Relaxed structures from a DFT study of the aqueous cleavage of the B-O bond of B(OH)2-OSi(OH)3 (a cluster model of borosilicate glass) by H2PO4⁻; 3 further explicit waters

They can include metastable forms and fragments. Learned potentials proposed many of the starting structures.

The reactants' complex (1 B, 13 H, 13 O, 1 P and 1 Si atoms, charge -1, singlet), relaxed in B3LYP-D4 in a continuum of water:
29
pbc="F F F"
O 0.314 1.986 -0.978
Si 0.45 0.868 -2.145
O 1.592 -0.262 -1.806
O 0.878 1.691 -3.485
O -0.978 0.113 -2.421
B -1.928 -0.668 -1.808
O -3.149 -0.841 -2.413
O -1.757 -1.292 -0.606
O 0.627 -1.016 3.021
P 1.002 -0.349 1.636
O 2.573 -0.231 1.828
O 0.688 -1.279 0.474
O 0.359 1.016 1.496
O 3.833 0.538 -0.361
O -2.392 0.675 1.48
O -1.93 -0.993 3.582
H 0.328 1.668 -0.029
H 1.352 -0.805 -1.002
H 0.9 1.228 -4.336
H -3.225 -0.353 -3.246
H -2.35 -1.852 3.418
H -2.449 0.024 0.755
H 3.07 0.083 1.01
H 3.941 1.502 -0.395
H 3.132 0.336 -1.022
H -1.435 0.919 1.476
H -0.845 -1.265 -0.207
H -0.361 -1.037 3.238
H -2.241 -0.404 2.844

The products' complex (1 B, 13 H, 13 O, 1 P and 1 Si atoms, charge -1, singlet), relaxed in B3LYP-D4 in a continuum of water:
29
pbc="F F F"
O -0.256 2.468 -3.056
Si -0.412 1.328 -1.896
O -1.452 0.187 -2.41
O 1.056 0.656 -1.561
O -0.944 2.132 -0.574
B 1.155 1.477 2.028
O 1.584 1.403 3.32
O 0.848 2.688 1.49
O 1.034 0.33 1.234
P 0.837 -1.215 1.723
O 1.858 -2.009 0.816
O -0.589 -1.572 1.385
O 1.279 -1.314 3.149
O -1.381 -2.166 -1.11
O -2.272 0.576 1.119
O 1.306 -2.132 -1.738
H 0.108 2.215 -3.917
H -1.476 -0.69 -1.941
H 1.243 0.56 -0.603
H 1.68 0.459 3.579
H 0.331 2.61 0.657
H 1.634 -2.083 -0.172
H -1.682 -0.206 1.264
H -1.147 -1.997 -0.158
H -2.138 -2.771 -1.11
H -1.488 1.596 0.077
H -2.365 0.987 1.992
H 0.35 -2.355 -1.692
H 1.3 -1.164 -1.898

An intermediate (1 B, 13 H, 13 O, 1 P and 1 Si atoms, charge -1, singlet), relaxed in B3LYP-D4 in a continuum of water:
29
pbc="F F F"
O -0.466 -2.775 -2.739
Si -0.104 -1.731 -1.524
O 1.426 -1.217 -1.85
O -0.116 -2.586 -0.128
O -1.143 -0.497 -1.499
B -1.426 0.631 -0.619
O -1.755 1.832 -1.338
O -2.515 0.369 0.309
O -0.064 -0.892 1.955
P 0.386 0.488 1.59
O 1.948 0.661 1.611
O -0.091 0.922 0.177
O -0.048 1.587 2.629
O 3.172 -1.202 0.28
O -2.577 2.119 2.35
O 1.685 1.469 -1.885
H -1.288 -3.282 -2.671
H 1.557 -0.242 -1.991
H -0.1 -2.038 0.701
H -1.08 2.034 -2
H 1.155 1.494 -1.059
H -1.038 1.826 2.596
H 2.45 -0.076 1.118
H 3.148 -2.047 0.755
H 2.582 -1.328 -0.503
H -3.13 1.777 3.07
H -2.696 1.48 1.595
H 2.578 1.738 -1.623
H -2.449 -0.515 0.697

An intermediate (1 B, 13 H, 13 O, 1 P and 1 Si atoms, charge -1, singlet), relaxed in B3LYP-D4 in a continuum of water:
29
pbc="F F F"
O -0.318 0.154 3.092
Si 0.061 0.713 1.622
O -0.435 2.256 1.555
O 1.633 0.498 1.285
O -0.811 -0.114 0.428
B -0.547 -1.55 -0.329
O -1.796 -2.218 -0.386
O 0.443 -2.24 0.446
O -0.139 -1.189 -1.684
P 0.843 -0.052 -2.184
O 2.037 0.05 -1.272
O 1.288 -0.582 -3.633
O 0.075 1.22 -2.446
O 0.341 3.343 -0.764
O -0.022 -2.512 3.128
O -2.303 1.196 -1.158
H -0.203 -0.825 3.238
H -0.16 2.746 0.729
H 1.867 0.368 0.318
H -2.031 -2.611 0.467
H 1.343 -1.922 0.284
H -1.528 1.305 -1.77
H 1.838 -1.383 -3.606
H 1.27 3.617 -0.732
H 0.776 -2.833 3.575
H 0.189 -2.547 2.161
H -1.504 0.436 -0.106
H 0.316 2.584 -1.403
H -2.523 2.091 -0.856

An intermediate (1 B, 13 H, 13 O, 1 P and 1 Si atoms, charge -1, singlet), relaxed in B3LYP-D4 in a continuum of water:
29
pbc="F F F"
O 0.705 2.165 -1.187
Si 0.48 0.896 -2.179
O 1.954 0.166 -2.339
O 0.082 1.429 -3.678
O -0.65 -0.125 -1.646
B -0.719 -1.09 -0.581
O -0.674 -2.428 -1.09
O -2.124 -0.858 0.071
O -0.1 -0.485 2.922
P 0.58 0.038 1.686
O 2.148 -0.096 1.925
O 0.328 -0.914 0.452
O 0.231 1.47 1.308
O 3.66 0.402 -0.181
O -2.366 1.674 0.639
O -2.24 -1.974 2.41
H 0.564 1.97 -0.214
H 2.008 -0.687 -2.796
H -0.787 1.837 -3.805
H -0.545 -3.075 -0.383
H -1.417 -1.485 2.7
H -2.921 1.842 1.416
H 2.717 0.13 1.126
H 3.983 1.316 -0.196
H 3.09 0.32 -0.981
H -1.427 1.726 0.966
H -2.31 0.119 0.276
H -2.004 -2.914 2.417
H -2.245 -1.369 0.942
